Relaxed structures from a DFT study of Mo(CH2CHCH2) adsorbed on Mo(110)

They can include metastable forms and reference structures, such as a clean host or a free molecule. Learned potentials proposed many of the starting structures, and made any amorphous part.

A slab (C3H5Mo65), relaxed in rev-vdW-DF2 with the first 32 atoms held:
73
Lattice="10.9074 0 0 -3.6358 10.2836 0 0 0 25" pbc="T T F"
Mo 0 0 6
Mo 2.727 0 6
Mo 5.454 0 6
Mo 8.181 0 6
Mo -0.909 2.571 6
Mo 1.818 2.571 6
Mo 4.545 2.571 6
Mo 7.272 2.571 6
Mo -1.818 5.142 6
Mo 0.909 5.142 6
Mo 3.636 5.142 6
Mo 6.363 5.142 6
Mo -2.727 7.713 6
Mo 0 7.713 6
Mo 2.727 7.713 6
Mo 5.454 7.713 6
Mo 0.909 1.285 8.226
Mo 3.636 1.285 8.226
Mo 6.363 1.285 8.226
Mo 9.089 1.285 8.226
Mo 0 3.856 8.226
Mo 2.727 3.856 8.226
Mo 5.454 3.856 8.226
Mo 8.181 3.856 8.226
Mo -0.909 6.427 8.226
Mo 1.818 6.427 8.226
Mo 4.545 6.427 8.226
Mo 7.272 6.427 8.226
Mo -1.818 8.998 8.226
Mo 0.909 8.998 8.226
Mo 3.636 8.998 8.226
Mo 6.363 8.998 8.226
Mo 4.564 2.594 10.44
Mo 9.086 5.139 10.449
Mo 8.168 7.686 10.435
Mo 2.715 0.008 10.451
Mo 5.462 0.008 10.46
Mo 8.178 0.003 10.462
Mo -0.895 2.557 10.481
Mo 1.838 2.583 10.466
Mo 7.276 2.571 10.455
Mo 0.91 5.14 10.464
Mo 3.639 5.148 10.475
Mo 6.36 5.144 10.471
Mo -0.006 7.703 10.458
Mo 2.728 7.71 10.462
Mo 5.448 7.712 10.48
Mo 7.264 10.261 10.462
Mo 3.68 1.245 12.649
Mo 6.402 1.259 12.628
Mo 9.069 1.336 12.642
Mo 2.727 3.811 12.641
Mo 5.434 3.835 12.59
Mo -0.058 3.897 12.615
Mo 8.174 3.864 12.599
Mo -0.878 6.414 12.627
Mo 1.809 6.448 12.61
Mo 4.535 6.419 12.612
Mo 7.287 6.443 12.586
Mo 3.616 9.003 12.615
Mo 6.376 8.988 12.609
Mo -1.782 8.98 12.651
Mo 0.961 8.962 12.657
Mo 0.905 1.28 12.781
Mo 2.709 0.017 14.457
C 0.99 2.907 14.459
C 10.381 0.888 14.577
H 0.103 3.573 14.722
H 9.502 1.57 14.788
C 0.782 1.501 14.908
H 1.91 3.354 14.898
H 6.593 10.193 15.059
H 1.324 1.152 15.826

A slab (C3H5Mo65), relaxed in rev-vdW-DF2 with the first 32 atoms held:
73
Lattice="10.9074 0 0 -3.6358 10.2836 0 0 0 25" pbc="T T F"
Mo 0 0 6
Mo 2.727 0 6
Mo 5.454 0 6
Mo 8.181 0 6
Mo -0.909 2.571 6
Mo 1.818 2.571 6
Mo 4.545 2.571 6
Mo 7.272 2.571 6
Mo -1.818 5.142 6
Mo 0.909 5.142 6
Mo 3.636 5.142 6
Mo 6.363 5.142 6
Mo -2.727 7.713 6
Mo 0 7.713 6
Mo 2.727 7.713 6
Mo 5.454 7.713 6
Mo 0.909 1.285 8.226
Mo 3.636 1.285 8.226
Mo 6.363 1.285 8.226
Mo 9.089 1.285 8.226
Mo 0 3.856 8.226
Mo 2.727 3.856 8.226
Mo 5.454 3.856 8.226
Mo 8.181 3.856 8.226
Mo -0.909 6.427 8.226
Mo 1.818 6.427 8.226
Mo 4.545 6.427 8.226
Mo 7.272 6.427 8.226
Mo -1.818 8.998 8.226
Mo 0.909 8.998 8.226
Mo 3.636 8.998 8.226
Mo 6.363 8.998 8.226
Mo 0.901 5.109 10.434
Mo 3.621 5.147 10.435
Mo 5.48 7.737 10.44
Mo 5.456 0.001 10.466
Mo 8.185 0.008 10.461
Mo -0.907 2.562 10.474
Mo 1.824 2.551 10.469
Mo 4.538 2.583 10.486
Mo 7.274 2.572 10.459
Mo 6.367 5.14 10.473
Mo 9.08 5.144 10.451
Mo -2.723 7.714 10.455
Mo -0.007 7.723 10.453
Mo 2.753 7.726 10.453
Mo -3.628 10.278 10.465
Mo -0.907 10.275 10.467
Mo 6.421 1.238 12.624
Mo 0.951 1.325 12.636
Mo 3.755 1.251 12.646
Mo 9.076 1.276 12.598
Mo 5.5 3.819 12.638
Mo 8.182 3.826 12.621
Mo -0.04 3.897 12.594
Mo -0.984 6.44 12.619
Mo 4.57 6.412 12.645
Mo 7.297 6.412 12.62
Mo 1.698 6.468 12.601
Mo -1.801 9.013 12.617
Mo 3.625 8.962 12.645
Mo 6.383 8.977 12.583
Mo 0.887 9.029 12.658
Mo 2.749 3.902 12.78
C 1.269 3.029 14.403
C 3.758 2.817 14.517
Mo 3.029 6.078 14.467
H 3.635 1.703 14.719
H 1.17 1.927 14.688
H 0.392 3.568 14.84
C 2.562 3.602 14.881
H 4.692 3.153 15.003
H 2.569 4.239 15.798

A slab (C3H5Mo65), relaxed in rev-vdW-DF2 with the first 32 atoms held:
73
Lattice="10.9074 0 0 -3.6358 10.2836 0 0 0 25" pbc="T T F"
Mo 0 0 6
Mo 2.727 0 6
Mo 5.454 0 6
Mo 8.181 0 6
Mo -0.909 2.571 6
Mo 1.818 2.571 6
Mo 4.545 2.571 6
Mo 7.272 2.571 6
Mo -1.818 5.142 6
Mo 0.909 5.142 6
Mo 3.636 5.142 6
Mo 6.363 5.142 6
Mo -2.727 7.713 6
Mo 0 7.713 6
Mo 2.727 7.713 6
Mo 5.454 7.713 6
Mo 0.909 1.285 8.226
Mo 3.636 1.285 8.226
Mo 6.363 1.285 8.226
Mo 9.089 1.285 8.226
Mo 0 3.856 8.226
Mo 2.727 3.856 8.226
Mo 5.454 3.856 8.226
Mo 8.181 3.856 8.226
Mo -0.909 6.427 8.226
Mo 1.818 6.427 8.226
Mo 4.545 6.427 8.226
Mo 7.272 6.427 8.226
Mo -1.818 8.998 8.226
Mo 0.909 8.998 8.226
Mo 3.636 8.998 8.226
Mo 6.363 8.998 8.226
Mo 4.563 2.59 10.43
Mo 0.915 5.169 10.437
Mo 8.167 7.681 10.438
Mo 4.53 10.26 10.435
Mo 2.711 0.008 10.451
Mo 5.452 0.009 10.468
Mo -0.905 2.564 10.465
Mo 1.825 2.582 10.463
Mo 7.289 2.568 10.474
Mo -1.81 5.134 10.475
Mo 3.637 5.15 10.469
Mo 6.375 5.135 10.477
Mo -0.007 7.711 10.466
Mo 2.717 7.716 10.468
Mo 5.452 7.716 10.47
Mo 7.265 10.27 10.473
Mo 3.621 1.286 12.65
Mo 6.346 1.26 12.6
Mo 9.073 1.306 12.638
Mo 5.452 3.826 12.596
Mo 0.032 3.905 12.59
Mo 2.75 3.886 12.584
Mo -0.896 6.422 12.627
Mo 4.543 6.432 12.594
Mo 7.294 6.418 12.59
Mo 1.806 6.465 12.613
Mo -1.817 8.981 12.642
Mo 3.628 9.002 12.615
Mo 6.328 9.015 12.598
Mo 8.125 3.834 12.698
Mo 0.922 8.985 12.664
Mo 0.856 1.324 12.796
Mo 2.531 0.12 14.45
C -0.289 2.5 14.483
C 9.124 2.458 14.543
H 0.121 3.558 14.642
H 8.711 3.482 14.788
C 0.606 1.491 15.078
H 8.676 1.764 15.273
H 0.078 0.698 15.627
H 1.432 1.945 15.662

A slab (C3H5Mo65), relaxed in rev-vdW-DF2 with the first 32 atoms held:
73
Lattice="10.9074 0 0 -3.6358 10.2836 0 0 0 25" pbc="T T F"
Mo 0 0 6
Mo 2.727 0 6
Mo 5.454 0 6
Mo 8.181 0 6
Mo -0.909 2.571 6
Mo 1.818 2.571 6
Mo 4.545 2.571 6
Mo 7.272 2.571 6
Mo -1.818 5.142 6
Mo 0.909 5.142 6
Mo 3.636 5.142 6
Mo 6.363 5.142 6
Mo -2.727 7.713 6
Mo 0 7.713 6
Mo 2.727 7.713 6
Mo 5.454 7.713 6
Mo 0.909 1.285 8.226
Mo 3.636 1.285 8.226
Mo 6.363 1.285 8.226
Mo 9.089 1.285 8.226
Mo 0 3.856 8.226
Mo 2.727 3.856 8.226
Mo 5.454 3.856 8.226
Mo 8.181 3.856 8.226
Mo -0.909 6.427 8.226
Mo 1.818 6.427 8.226
Mo 4.545 6.427 8.226
Mo 7.272 6.427 8.226
Mo -1.818 8.998 8.226
Mo 0.909 8.998 8.226
Mo 3.636 8.998 8.226
Mo 6.363 8.998 8.226
Mo 4.527 10.255 10.44
Mo 2.714 0.009 10.473
Mo 5.446 0.002 10.461
Mo 10.897 0 10.482
Mo -0.896 2.564 10.45
Mo 1.816 2.583 10.465
Mo 4.542 2.57 10.459
Mo 7.266 2.565 10.461
Mo 3.643 5.136 10.473
Mo 6.365 5.142 10.459
Mo -1.818 5.155 10.45
Mo 0.917 5.16 10.453
Mo 0.002 7.717 10.453
Mo 2.726 7.71 10.466
Mo 5.446 7.702 10.458
Mo 8.175 7.717 10.466
Mo 3.633 1.28 12.607
Mo 6.327 1.307 12.617
Mo 9.038 1.312 12.646
Mo 2.755 3.833 12.617
Mo 0.024 3.895 12.601
Mo 5.456 3.857 12.616
Mo 8.155 3.887 12.647
Mo 1.816 6.425 12.582
Mo 4.549 6.438 12.599
Mo 7.289 6.396 12.599
Mo -0.936 6.458 12.621
Mo -1.758 8.961 12.619
Mo 0.929 8.999 12.606
Mo 3.652 9.023 12.588
Mo 6.362 9.022 12.646
Mo 0.891 1.252 12.806
C -2.983 9.789 14.391
Mo -0.819 2.517 14.45
H -2.122 9.123 14.715
H 6.975 9.221 14.67
C 0.695 0.763 15.189
H 1.701 1.106 15.456
C -0.369 1.15 16.085
H 9.704 0.455 16.233
H -0.075 1.718 16.977

A slab (C3H5Mo65), relaxed in rev-vdW-DF2 with the first 32 atoms held:
73
Lattice="10.9074 0 0 -3.6358 10.2836 0 0 0 25" pbc="T T F"
Mo 0 0 6
Mo 2.727 0 6
Mo 5.454 0 6
Mo 8.181 0 6
Mo -0.909 2.571 6
Mo 1.818 2.571 6
Mo 4.545 2.571 6
Mo 7.272 2.571 6
Mo -1.818 5.142 6
Mo 0.909 5.142 6
Mo 3.636 5.142 6
Mo 6.363 5.142 6
Mo -2.727 7.713 6
Mo 0 7.713 6
Mo 2.727 7.713 6
Mo 5.454 7.713 6
Mo 0.909 1.285 8.226
Mo 3.636 1.285 8.226
Mo 6.363 1.285 8.226
Mo 9.089 1.285 8.226
Mo 0 3.856 8.226
Mo 2.727 3.856 8.226
Mo 5.454 3.856 8.226
Mo 8.181 3.856 8.226
Mo -0.909 6.427 8.226
Mo 1.818 6.427 8.226
Mo 4.545 6.427 8.226
Mo 7.272 6.427 8.226
Mo -1.818 8.998 8.226
Mo 0.909 8.998 8.226
Mo 3.636 8.998 8.226
Mo 6.363 8.998 8.226
Mo 4.546 2.558 10.45
Mo 7.281 2.558 10.448
Mo -1.8 5.165 10.434
Mo 1.796 10.26 10.433
Mo 2.706 0.009 10.472
Mo -0.895 2.571 10.489
Mo 1.821 2.574 10.461
Mo 3.639 5.136 10.47
Mo 6.373 5.149 10.462
Mo 0.913 5.152 10.459
Mo -2.725 7.716 10.453
Mo -0.002 7.715 10.465
Mo 2.732 7.708 10.47
Mo 5.457 7.708 10.466
Mo 4.53 10.278 10.465
Mo 7.26 10.277 10.463
Mo 3.633 1.297 12.612
Mo 6.351 1.285 12.64
Mo 2.791 3.848 12.591
Mo -0.013 3.884 12.628
Mo 5.429 3.871 12.646
Mo 8.169 3.864 12.648
Mo -0.919 6.415 12.595
Mo 1.812 6.436 12.596
Mo 4.544 6.417 12.625
Mo 7.254 6.433 12.616
Mo -1.816 8.983 12.586
Mo 0.925 9.01 12.587
Mo 3.644 8.976 12.609
Mo 6.368 8.973 12.586
Mo 0.907 1.318 12.727
Mo 9.119 1.247 12.776
Mo 7.279 2.573 14.47
C 0.519 2.593 14.584
H -0.075 3.544 14.745
C -0.31 1.389 14.752
C 9.162 1.463 15.083
H 0.197 0.5 15.152
H 1.439 2.646 15.178
H 8.79 0.561 15.59
H 8.969 2.384 15.719
